Relaxed structures: Pna21 MgSiN2(010) on I41/a BaMoO4(101)

3 cells of MgSiN2(010) on 2 of BaMoO4(101), with [10-1] along [11-1]; the film is strained by +2.9% and −4.5% in the plane and +0.9% along its normal. The learned potential PET-MAD placed the film on the substrate, for up to three pairs of terminations. DFT then relaxed up to 6 Å on each side of the interface, with the rest of the substrate held and the rest of the film rigid, and the same atoms of each slab alone.

The interface (16 Ba, 36 Mg, 16 Mo, 72 N, 64 O and 36 Si atoms), relaxed in r2SCAN+rVV10:
240
Lattice="-2.7941 6.9035 0 -8.3823 -6.9035 0 0 0 53.76" pbc="T T F"
O -6.643 -0.126 7.244
O -1.054 -0.126 7.244
Ba -8.302 1.938 7.367
Ba -2.713 1.938 7.367
O -4.992 -2.453 7.543
O -2.198 4.451 7.543
O -7.763 -3.674 8.114
O -4.969 3.23 8.114
Mo -5.535 -0.971 8.316
Mo -2.741 5.932 8.316
O -9.715 0.104 8.578
O -4.127 0.104 8.578
O -6.934 1.824 9.565
O -1.345 1.824 9.565
Mo -8.382 -3.924 9.734
Mo -5.588 2.98 9.734
O -6.283 -1.331 9.894
O -3.488 5.572 9.894
O -9.041 -2.472 10.509
O -3.452 -2.472 10.509
O -7.056 -4.539 10.741
O -4.262 2.365 10.741
Ba -8.377 0.085 11.007
Ba -2.789 0.085 11.007
Ba -5.588 -2.768 12.279
Ba -2.794 4.136 12.279
O -6.887 1.877 12.522
O -1.299 1.877 12.522
O -10.484 -0.184 12.771
O -4.896 -0.184 12.771
O -7.69 -1.255 13.245
O -2.102 -1.255 13.245
Mo -8.382 -5.654 13.557
Mo -5.588 1.249 13.557
O -7.084 -4.467 13.788
O -4.29 2.437 13.788
O -9.681 -2.825 14.603
O -4.093 -2.825 14.603
Mo -8.382 -1.637 14.834
Mo -2.794 -1.637 14.834
O -6.28 0.867 15.146
O -0.692 0.867 15.146
O -9.074 -0.204 15.62
O -3.486 -0.204 15.62
O -7.084 -2.265 15.869
O -4.29 4.639 15.869
Ba -5.588 -4.524 16.112
Ba -2.794 2.38 16.112
Ba -5.588 -0.506 17.389
Ba -2.794 6.397 17.389
O -9.681 -2.765 17.632
O -4.093 -2.765 17.632
O -7.69 -4.826 17.881
O -4.896 2.078 17.881
O -7.69 1.007 18.355
O -2.102 1.007 18.355
Mo -8.382 -3.393 18.667
Mo -5.588 3.511 18.667
O -7.084 -2.205 18.898
O -4.29 4.699 18.898
O -9.681 -0.563 19.713
O -4.093 -0.563 19.713
Mo -8.382 0.625 19.944
Mo -2.794 0.625 19.944
O -9.074 -3.775 20.256
O -6.28 3.129 20.256
O -6.28 -4.846 20.73
O -3.486 2.058 20.73
O -7.084 -0.003 20.979
O -1.496 -0.003 20.979
Ba -5.588 -2.262 21.222
Ba -2.794 4.642 21.222
Ba -8.332 -5.139 22.457
O -5.157 4.535 22.454
Ba -5.714 1.826 22.731
O -8.314 -2.548 22.968
O -4.566 -0.566 23.083
O -10.184 -0.602 23.337
O -5.144 -3.799 23.46
Mo -2.912 -1.063 23.515
O -1.887 0.368 23.611
O -7.573 0.183 23.912
Mo -8.646 -1.173 24.083
O -3.258 3.524 24.846
Mo -6.016 -3.689 25.01
O -6.709 -2.075 25.001
O -7.319 -4.876 25.052
O -2.947 -1.67 25.154
O -5.34 1.91 25.431
O -9.162 -1.39 25.811
Ba -0.422 -0.189 25.793
Mo -4 2.756 26.244
O -4.968 -3.634 26.427
Ba -4.998 -0.61 26.381
O -2.956 1.332 26.652
O -3.607 4.607 27.089
Mg -8.841 -1.824 27.792
N -5.004 2.848 28.092
N -6.863 -1.695 28.192
N -0.352 0.551 28.283
Mg -7.038 2.989 28.267
Mg -2.371 0.709 28.442
Si -4.514 4.467 28.465
N -3.002 -1.266 28.596
N -9.463 -3.553 28.663
N -7.633 1.118 28.733
Si -8.4 -4.838 28.792
Si -6.701 -0.24 28.915
N -7.164 -4.68 29.925
N -5.303 -0.091 29.877
N -3.484 4.469 29.864
Mg -6.574 -2.712 29.997
Si -3.984 -1.294 30.032
Mg -4.72 1.955 29.982
Mg -2.766 6.423 30.013
Si -8.666 1.053 30.11
Si -2.138 3.367 30.05
N -4.529 -2.937 30.216
N -2.684 1.71 30.247
N -9.138 -0.603 30.258
N -9.688 -3.104 31.504
N -3.158 -0.819 31.475
N -7.822 1.496 31.548
Mg -8.243 -4.587 31.725
Si -8.906 -1.556 31.68
Mg -6.357 0.024 31.731
Si -2.402 0.739 31.666
Si -7.06 3.048 31.681
Mg -4.496 4.608 31.677
N -7.202 -1.898 31.875
N -0.693 0.394 31.86
N -5.355 2.703 31.87
N -4.874 -3.027 33.104
N -9.537 -0.746 33.111
N -3.018 1.551 33.1
Si -6.574 -2.699 33.298
Mg -4.016 -1.133 33.322
Mg -8.697 1.153 33.349
Si -4.718 1.903 33.294
Mg -2.171 3.464 33.332
Si -2.856 6.502 33.295
N -7.332 -4.255 33.502
N -5.47 0.348 33.502
N -3.607 4.95 33.502
N -6.838 -1.746 34.735
N -0.318 0.555 34.735
N -4.975 2.856 34.735
Si -8.179 -4.694 34.936
Mg -8.865 -1.526 34.932
Si -6.316 -0.092 34.936
Mg -2.345 0.775 34.932
Mg -7.002 3.076 34.932
Si -4.454 4.51 34.936
N -9.499 -3.549 35.136
N -2.979 -1.247 35.136
N -7.636 1.054 35.136
N -7.17 -4.7 36.365
N -5.308 -0.098 36.365
N -3.445 4.504 36.365
Mg -6.536 -2.677 36.569
Si -3.987 -1.242 36.566
Si -8.644 1.059 36.566
Mg -4.673 1.926 36.569
Si -2.124 3.36 36.566
Mg -2.81 6.528 36.569
N -4.508 -2.896 36.768
N -9.165 -0.595 36.768
N -2.645 1.706 36.768
N -9.66 -3.105 37.999
N -3.14 -0.804 37.999
N -7.797 1.497 37.999
Mg -8.214 -4.593 38.173
Si -8.911 -1.552 38.197
Mg -6.351 0.009 38.173
Si -2.391 0.749 38.197
Si -7.048 3.051 38.197
Mg -4.489 4.612 38.173
N -7.214 -1.894 38.39
N -0.695 0.408 38.39
N -5.351 2.709 38.39
N -4.885 -3.043 39.615
N -9.542 -0.742 39.615
N -3.022 1.559 39.615
Si -6.582 -2.702 39.808
Mg -4.024 -1.141 39.829
Mg -8.681 1.161 39.829
Si -4.72 1.9 39.808
Mg -2.162 3.462 39.829
Si -2.857 6.503 39.808
N -7.332 -4.255 40.005
N -5.47 0.348 40.005
N -3.607 4.95 40.005
N -6.838 -1.746 41.237
N -0.318 0.555 41.237
N -4.975 2.856 41.237
Si -8.179 -4.694 41.438
Mg -8.865 -1.526 41.435
Si -6.316 -0.092 41.438
Mg -2.345 0.775 41.435
Mg -7.002 3.076 41.435
Si -4.454 4.51 41.438
N -9.495 -3.549 41.643
N -2.975 -1.247 41.643
N -7.632 1.054 41.643
N -7.175 -4.707 42.869
N -5.312 -0.105 42.869
N -3.449 4.498 42.869
Mg -6.529 -2.685 43.041
Mg -4.666 1.917 43.041
Mg -2.803 6.52 43.041
Si -3.985 -1.239 43.072
Si -8.642 1.062 43.072
Si -2.123 3.363 43.072
N -4.494 -2.904 43.263
N -9.151 -0.602 43.263
N -2.631 1.699 43.263
N -9.664 -3.096 44.51
N -3.144 -0.794 44.51
N -7.801 1.507 44.51
Mg -8.255 -4.614 44.7
Si -8.9 -1.552 44.704
Mg -6.392 -0.012 44.7
Si -2.381 0.749 44.704
Si -7.038 3.05 44.704
Mg -4.529 4.591 44.7
N -7.198 -1.886 44.885
N -0.679 0.415 44.885
N -5.335 2.716 44.885
Si -6.525 -2.974 46.017
Si -4.662 1.629 46.017
Si -2.8 6.231 46.017
N -4.843 -2.992 46.088
N -9.5 -0.691 46.088
N -2.98 1.61 46.088
Mg -4.074 -1.116 46.359
Mg -8.73 1.185 46.359
Mg -2.211 3.486 46.359
N -7.374 -4.282 46.498
N -5.511 0.32 46.498
N -3.648 4.923 46.498

The strained slab of Pna21 MgSiN2(010) alone (36 Mg, 72 N and 36 Si atoms), relaxed in r2SCAN+rVV10:
144
Lattice="-2.7941 6.9035 0 -8.3823 -6.9035 0 0 0 32" pbc="T T F"
N -6.886 -1.721 6.851
N -0.366 0.58 6.851
N -5.023 2.881 6.851
Mg -8.872 -1.6 7.029
Mg -2.352 0.702 7.029
Mg -7.009 3.003 7.029
N -9.459 -3.516 7.317
N -2.94 -1.215 7.317
N -7.597 1.086 7.317
Si -8.384 -4.816 7.356
Si -6.521 -0.214 7.356
Si -4.658 4.389 7.356
N -7.135 -4.673 8.509
N -5.272 -0.071 8.509
N -3.409 4.531 8.509
Mg -6.552 -2.683 8.637
Mg -4.689 1.919 8.637
Mg -2.827 6.522 8.637
Si -3.979 -1.247 8.701
Si -8.636 1.054 8.701
Si -2.117 3.355 8.701
N -4.529 -2.893 8.884
N -9.186 -0.592 8.884
N -2.666 1.709 8.884
N -9.673 -3.099 10.151
N -3.154 -0.798 10.151
N -7.81 1.503 10.151
Mg -8.21 -4.572 10.335
Si -8.914 -1.543 10.32
Mg -6.348 0.031 10.335
Si -2.394 0.759 10.32
Si -7.051 3.06 10.32
Mg -4.485 4.633 10.335
N -7.207 -1.879 10.507
N -0.687 0.422 10.507
N -5.344 2.724 10.507
N -4.875 -3.024 11.742
N -9.532 -0.723 11.742
N -3.012 1.579 11.742
Si -6.575 -2.682 11.932
Si -4.713 1.92 11.932
Si -2.85 6.522 11.932
Mg -4.025 -1.125 11.973
Mg -8.682 1.176 11.973
Mg -2.162 3.477 11.973
N -7.327 -4.237 12.137
N -5.465 0.365 12.137
N -3.602 4.967 12.137
N -6.833 -1.729 13.369
N -0.313 0.573 13.369
N -4.97 2.874 13.369
Si -8.174 -4.677 13.57
Mg -8.86 -1.508 13.567
Si -6.311 -0.075 13.57
Mg -2.34 0.793 13.567
Mg -6.997 3.094 13.567
Si -4.448 4.528 13.57
N -9.494 -3.531 13.771
N -2.974 -1.23 13.771
N -7.631 1.071 13.771
N -7.165 -4.683 14.999
N -5.303 -0.081 14.999
N -3.44 4.522 14.999
Mg -6.531 -2.659 15.204
Si -3.982 -1.225 15.2
Si -8.639 1.076 15.2
Mg -4.668 1.943 15.204
Si -2.119 3.377 15.2
Mg -2.805 6.545 15.204
N -4.503 -2.879 15.402
N -9.16 -0.578 15.402
N -2.64 1.723 15.402
N -9.655 -3.088 16.634
N -3.136 -0.786 16.634
N -7.792 1.515 16.634
Mg -8.209 -4.576 16.808
Si -8.906 -1.534 16.832
Mg -6.346 0.027 16.808
Si -2.386 0.767 16.832
Si -7.043 3.068 16.832
Mg -4.484 4.629 16.808
N -7.209 -1.876 17.024
N -0.69 0.425 17.024
N -5.346 2.726 17.024
N -4.88 -3.026 18.25
N -9.537 -0.725 18.25
N -3.017 1.576 18.25
Si -6.577 -2.685 18.442
Si -4.715 1.918 18.442
Si -2.852 6.52 18.442
Mg -4.019 -1.123 18.464
Mg -8.676 1.178 18.464
Mg -2.157 3.479 18.464
N -7.327 -4.237 18.639
N -5.465 0.365 18.639
N -3.602 4.967 18.639
N -6.833 -1.729 19.872
N -0.313 0.573 19.872
N -4.97 2.874 19.872
Si -8.174 -4.677 20.073
Mg -8.86 -1.508 20.07
Si -6.311 -0.075 20.073
Mg -2.34 0.793 20.07
Mg -6.997 3.094 20.07
Si -4.448 4.528 20.073
N -9.49 -3.531 20.277
N -2.971 -1.23 20.277
N -7.627 1.071 20.277
N -7.17 -4.69 21.503
N -5.307 -0.087 21.503
N -3.445 4.515 21.503
Mg -6.524 -2.668 21.675
Si -3.98 -1.222 21.707
Si -8.637 1.079 21.707
Mg -4.661 1.935 21.675
Si -2.118 3.38 21.707
Mg -2.798 6.537 21.675
N -4.489 -2.886 21.897
N -9.146 -0.585 21.897
N -2.626 1.716 21.897
N -9.659 -3.078 23.145
N -3.139 -0.777 23.145
N -7.796 1.524 23.145
Mg -8.25 -4.597 23.335
Si -8.895 -1.535 23.338
Mg -6.387 0.006 23.335
Si -2.376 0.766 23.338
Si -7.033 3.067 23.338
Mg -4.524 4.608 23.335
N -7.193 -1.869 23.519
N -0.674 0.432 23.519
N -5.33 2.733 23.519
Si -6.52 -2.956 24.652
N -4.838 -2.974 24.722
N -9.495 -0.673 24.722
Si -4.657 1.646 24.652
N -2.975 1.628 24.722
Si -2.795 6.249 24.652
Mg -4.069 -1.099 24.993
Mg -8.726 1.203 24.993
Mg -2.206 3.504 24.993
N -7.369 -4.264 25.132
N -5.506 0.338 25.132
N -3.643 4.94 25.132

The interface (16 Ba, 36 Mg, 16 Mo, 72 N, 64 O and 36 Si atoms), relaxed in r2SCAN+rVV10:
240
Lattice="-2.7941 6.9035 0 -8.3823 -6.9035 0 0 0 53.76" pbc="T T F"
O -6.643 -0.126 7.336
O -1.054 -0.126 7.336
Ba -8.302 1.938 7.46
Ba -2.713 1.938 7.46
O -4.992 -2.453 7.635
O -2.198 4.451 7.635
O -7.763 -3.674 8.206
O -4.969 3.23 8.206
Mo -5.535 -0.971 8.409
Mo -2.741 5.932 8.409
O -9.715 0.104 8.67
O -4.127 0.104 8.67
O -6.934 1.824 9.658
O -1.345 1.824 9.658
Mo -8.382 -3.924 9.826
Mo -5.588 2.98 9.826
O -6.283 -1.331 9.987
O -3.488 5.572 9.987
O -9.041 -2.472 10.602
O -3.452 -2.472 10.602
O -7.056 -4.539 10.834
O -4.262 2.365 10.834
Ba -8.377 0.085 11.1
Ba -2.789 0.085 11.1
Ba -5.588 -2.768 12.371
Ba -2.794 4.136 12.371
O -6.887 1.877 12.614
O -1.299 1.877 12.614
O -10.484 -0.184 12.863
O -4.896 -0.184 12.863
O -7.69 -1.255 13.337
O -2.102 -1.255 13.337
Mo -8.382 -5.654 13.649
Mo -5.588 1.249 13.649
O -7.084 -4.467 13.88
O -4.29 2.437 13.88
O -9.681 -2.825 14.695
O -4.093 -2.825 14.695
Mo -8.382 -1.637 14.927
Mo -2.794 -1.637 14.927
O -6.28 0.867 15.238
O -0.692 0.867 15.238
O -9.074 -0.204 15.712
O -3.486 -0.204 15.712
O -7.084 -2.265 15.961
O -4.29 4.639 15.961
Ba -5.588 -4.524 16.204
Ba -2.794 2.38 16.204
Ba -5.588 -0.506 17.482
Ba -2.794 6.397 17.482
O -9.681 -2.765 17.724
O -4.093 -2.765 17.724
O -7.69 -4.826 17.973
O -4.896 2.078 17.973
O -7.69 1.007 18.447
O -2.102 1.007 18.447
Mo -8.382 -3.393 18.759
Mo -5.588 3.511 18.759
O -7.084 -2.205 18.99
O -4.29 4.699 18.99
O -9.681 -0.563 19.805
O -4.093 -0.563 19.805
Mo -8.382 0.625 20.037
Mo -2.794 0.625 20.037
O -9.074 -3.775 20.348
O -6.28 3.129 20.348
O -6.28 -4.846 20.822
O -3.486 2.058 20.822
O -7.084 -0.003 21.071
O -1.496 -0.003 21.071
Ba -5.588 -2.262 21.314
Ba -2.794 4.642 21.314
O -5.023 4.324 22.561
Ba -8.306 -5.152 22.654
Ba -5.675 1.761 22.663
O -4.276 -0.484 22.962
O -7.839 -2.61 23.167
O -9.799 -0.688 23.45
O -5.075 -3.873 23.459
Mo -2.773 -1.23 23.578
O -1.459 -0.067 23.808
O -7.181 0.037 24.232
Mo -8.335 -1.291 24.277
O -1.708 2.978 24.823
O -7.122 -5.062 25.111
Mo -5.781 -3.903 25.098
O -3.159 -1.868 25.128
O -4.304 2.19 25.075
O -6.423 -2.299 25.455
O -8.955 -1.532 25.958
Mo -2.858 2.54 26.044
Ba -2.885 6.659 26.003
Ba -5.06 -0.218 26.108
O -7.373 2.582 26.293
O -2.663 0.767 26.467
O -3.571 4.001 26.962
Mg -8.658 -1.618 28.05
N -1.406 2.486 28.005
N -3.219 -1.955 28.165
N -7.909 0.245 28.214
Mg -6.829 3.047 28.165
Mg -2.281 0.534 28.387
Si -4.385 4.63 28.375
N -7.302 -3.096 28.542
N -5.388 1.468 28.53
N -3.519 6.11 28.526
Si -8.242 -4.462 28.592
Si -6.413 0.176 28.829
N -4.011 3.577 29.722
N -7.798 -5.61 29.754
N -5.856 -1.043 29.834
Mg -3.86 -1.273 29.946
Mg -8.611 1.117 29.928
Mg -2.034 3.403 29.89
Si -2.7 6.509 29.949
Si -6.428 -2.691 29.969
Si -4.536 1.942 29.958
N -5.098 -3.809 30.133
N -9.751 -1.516 30.122
N -3.252 0.776 30.186
N -7.435 -2.674 31.397
N -0.899 -0.356 31.394
N -5.564 1.94 31.381
Mg -8.083 -4.683 31.632
Si -8.759 -1.519 31.56
Si -2.231 0.783 31.591
Si -6.889 3.085 31.571
Mg -4.327 4.511 31.577
Mg -6.205 -0.074 31.661
N -3.554 -2.175 31.799
N -8.236 0.142 31.775
N -1.714 2.447 31.774
N -9.589 -1.957 33.014
N -3.069 0.342 33.031
N -7.727 2.638 33.015
Mg -6.382 -2.779 33.198
Si -3.818 -1.216 33.218
Si -8.483 1.087 33.214
Mg -4.516 1.833 33.197
Si -1.961 3.395 33.213
Mg -2.657 6.423 33.197
N -7.386 -5.476 33.414
N -5.523 -0.873 33.414
N -3.661 3.729 33.414
N -3.196 -2.025 34.639
N -7.853 0.277 34.639
N -1.333 2.578 34.639
Si -8.018 -4.667 34.832
Si -6.155 -0.065 34.832
Si -4.293 4.537 34.832
Mg -8.713 -1.626 34.853
Mg -2.194 0.675 34.853
Mg -6.851 2.976 34.853
N -7.268 -3.114 35.029
N -5.405 1.488 35.029
N -3.543 6.09 35.029
N -7.762 -5.623 36.261
N -5.9 -1.021 36.261
N -4.037 3.581 36.261
Si -6.421 -2.675 36.462
Mg -3.873 -1.241 36.459
Mg -8.53 1.06 36.459
Si -4.559 1.927 36.462
Mg -2.01 3.361 36.459
Si -2.696 6.53 36.462
N -5.102 -3.821 36.663
N -9.758 -1.52 36.663
N -3.239 0.782 36.663
N -7.43 -2.669 37.891
N -0.91 -0.368 37.891
N -5.567 1.934 37.891
Mg -8.065 -4.692 38.096
Si -8.75 -1.525 38.092
Mg -6.202 -0.09 38.096
Si -2.231 0.777 38.092
Si -6.888 3.078 38.092
Mg -4.339 4.512 38.096
N -3.573 -2.172 38.294
N -8.23 0.13 38.294
N -1.71 2.431 38.294
N -9.597 -1.963 39.526
N -3.077 0.338 39.526
N -7.734 2.639 39.526
Mg -6.386 -2.776 39.7
Si -3.827 -1.215 39.724
Si -8.484 1.086 39.724
Mg -4.523 1.826 39.7
Si -1.964 3.387 39.724
Mg -2.661 6.428 39.7
N -7.386 -5.476 39.916
N -5.523 -0.873 39.916
N -3.661 3.729 39.916
N -3.196 -2.025 41.142
N -7.853 0.277 41.142
N -1.333 2.578 41.142
Si -8.018 -4.667 41.334
Si -6.155 -0.065 41.334
Si -4.293 4.537 41.334
Mg -8.713 -1.626 41.356
Mg -2.194 0.675 41.356
Mg -6.851 2.976 41.356
N -7.266 -3.114 41.53
N -5.403 1.488 41.53
N -3.541 6.09 41.53
N -7.766 -5.621 42.765
N -5.903 -1.018 42.765
N -4.04 3.584 42.765
Mg -3.878 -1.239 42.923
Mg -8.535 1.063 42.923
Mg -2.015 3.364 42.923
Si -6.428 -2.672 42.968
Si -4.565 1.931 42.968
Si -2.702 6.533 42.968
N -5.103 -3.814 43.158
N -9.76 -1.513 43.158
N -3.24 0.788 43.158
N -7.438 -2.672 44.395
N -0.918 -0.37 44.395
N -5.575 1.931 44.395
Mg -8.094 -4.683 44.629
Si -8.752 -1.538 44.59
Mg -6.231 -0.081 44.629
Si -2.232 0.763 44.59
Si -6.889 3.064 44.59
Mg -4.368 4.521 44.629
N -3.553 -2.188 44.774
N -8.209 0.113 44.774
N -1.69 2.415 44.774
Si -4.032 -1.034 45.919
Si -8.689 1.267 45.919
Si -2.169 3.569 45.919
N -9.607 -1.963 46.012
N -3.087 0.338 46.012
N -7.744 2.639 46.012
Mg -6.393 -2.77 46.248
Mg -4.53 1.832 46.248
Mg -2.667 6.435 46.248
N -7.448 -5.522 46.402
N -5.586 -0.919 46.402
N -3.723 3.683 46.402

The strained slab of Pna21 MgSiN2(010) alone (36 Mg, 72 N and 36 Si atoms), relaxed in r2SCAN+rVV10:
144
Lattice="-2.7941 6.9035 0 -8.3823 -6.9035 0 0 0 32" pbc="T T F"
N -3.239 -2.077 6.865
N -7.896 0.224 6.865
N -1.376 2.525 6.865
Mg -8.704 -1.625 7.02
Mg -2.184 0.676 7.02
Mg -6.841 2.978 7.02
N -7.264 -3.111 7.26
N -5.401 1.491 7.26
N -3.539 6.093 7.26
Si -8.202 -4.488 7.35
Si -6.339 0.115 7.35
Si -4.477 4.717 7.35
N -7.718 -5.645 8.495
N -5.856 -1.043 8.495
N -3.993 3.56 8.495
Mg -3.878 -1.234 8.637
Mg -8.535 1.068 8.637
Mg -2.016 3.369 8.637
Si -6.401 -2.694 8.679
Si -4.539 1.909 8.679
Si -2.676 6.511 8.679
N -5.087 -3.832 8.874
N -9.743 -1.531 8.874
N -3.224 0.771 8.874
N -7.406 -2.67 10.117
N -0.886 -0.369 10.117
N -5.543 1.932 10.117
Mg -8.046 -4.695 10.345
Si -8.733 -1.527 10.302
Mg -6.183 -0.092 10.345
Si -2.213 0.774 10.302
Si -6.87 3.075 10.302
Mg -4.32 4.51 10.345
N -3.55 -2.172 10.505
N -8.207 0.129 10.505
N -1.687 2.43 10.505
N -9.571 -1.969 11.744
N -3.051 0.332 11.744
N -7.708 2.634 11.744
Mg -6.362 -2.784 11.922
Si -3.804 -1.222 11.937
Si -8.46 1.08 11.937
Mg -4.499 1.818 11.922
Si -1.941 3.381 11.937
Mg -2.636 6.42 11.922
N -7.367 -5.484 12.136
N -5.504 -0.882 12.136
N -3.641 3.721 12.136
N -3.176 -2.033 13.361
N -7.833 0.268 13.361
N -1.314 2.569 13.361
Si -7.999 -4.676 13.553
Mg -8.694 -1.635 13.575
Si -6.136 -0.074 13.553
Mg -2.174 0.666 13.575
Mg -6.831 2.967 13.575
Si -4.273 4.529 13.553
N -7.249 -3.123 13.751
N -5.386 1.479 13.751
N -3.523 6.082 13.751
N -7.743 -5.632 14.983
N -5.88 -1.03 14.983
N -4.018 3.573 14.983
Si -6.402 -2.683 15.184
Mg -3.854 -1.25 15.181
Mg -8.51 1.052 15.181
Si -4.539 1.919 15.184
Mg -1.991 3.353 15.181
Si -2.677 6.521 15.184
N -5.082 -3.829 15.385
N -9.739 -1.528 15.385
N -3.22 0.773 15.385
N -7.41 -2.677 16.613
N -0.891 -0.376 16.613
N -5.548 1.925 16.613
Mg -8.045 -4.701 16.818
Si -8.731 -1.533 16.814
Mg -6.183 -0.099 16.818
Si -2.212 0.768 16.814
Si -6.868 3.069 16.814
Mg -4.32 4.504 16.818
N -3.554 -2.18 17.016
N -8.211 0.121 17.016
N -1.691 2.422 17.016
N -9.578 -1.972 18.248
N -3.058 0.33 18.248
N -7.715 2.631 18.248
Mg -6.367 -2.785 18.422
Si -3.808 -1.224 18.446
Si -8.464 1.077 18.446
Mg -4.504 1.818 18.422
Si -1.945 3.379 18.446
Mg -2.641 6.42 18.422
N -7.367 -5.484 18.638
N -5.504 -0.882 18.638
N -3.641 3.721 18.638
N -3.176 -2.033 19.863
N -7.833 0.268 19.863
N -1.314 2.569 19.863
Si -7.999 -4.676 20.056
Mg -8.694 -1.635 20.078
Si -6.136 -0.074 20.056
Mg -2.174 0.666 20.078
Mg -6.831 2.967 20.078
Si -4.273 4.529 20.056
N -7.247 -3.123 20.252
N -5.384 1.479 20.252
N -3.521 6.082 20.252
N -7.747 -5.629 21.486
N -5.884 -1.027 21.486
N -4.021 3.575 21.486
Mg -3.858 -1.247 21.645
Mg -8.515 1.054 21.645
Mg -1.996 3.355 21.645
Si -6.408 -2.68 21.69
Si -4.545 1.922 21.69
Si -2.683 6.524 21.69
N -5.084 -3.823 21.88
N -9.741 -1.522 21.88
N -3.221 0.78 21.88
N -7.418 -2.68 23.116
N -0.899 -0.379 23.116
N -5.556 1.922 23.116
Si -8.732 -1.546 23.312
Si -2.213 0.755 23.312
Si -6.87 3.056 23.312
Mg -8.074 -4.692 23.351
Mg -6.212 -0.09 23.351
Mg -4.349 4.513 23.351
N -3.533 -2.196 23.496
N -8.19 0.105 23.496
N -1.671 2.406 23.496
Si -4.013 -1.042 24.64
Si -8.67 1.259 24.64
Si -2.15 3.56 24.64
N -9.587 -1.972 24.734
N -3.068 0.329 24.734
N -7.725 2.631 24.734
Mg -6.373 -2.779 24.969
Mg -4.511 1.823 24.969
Mg -2.648 6.426 24.969
N -7.429 -5.53 25.124
N -5.566 -0.928 25.124
N -3.704 3.674 25.124
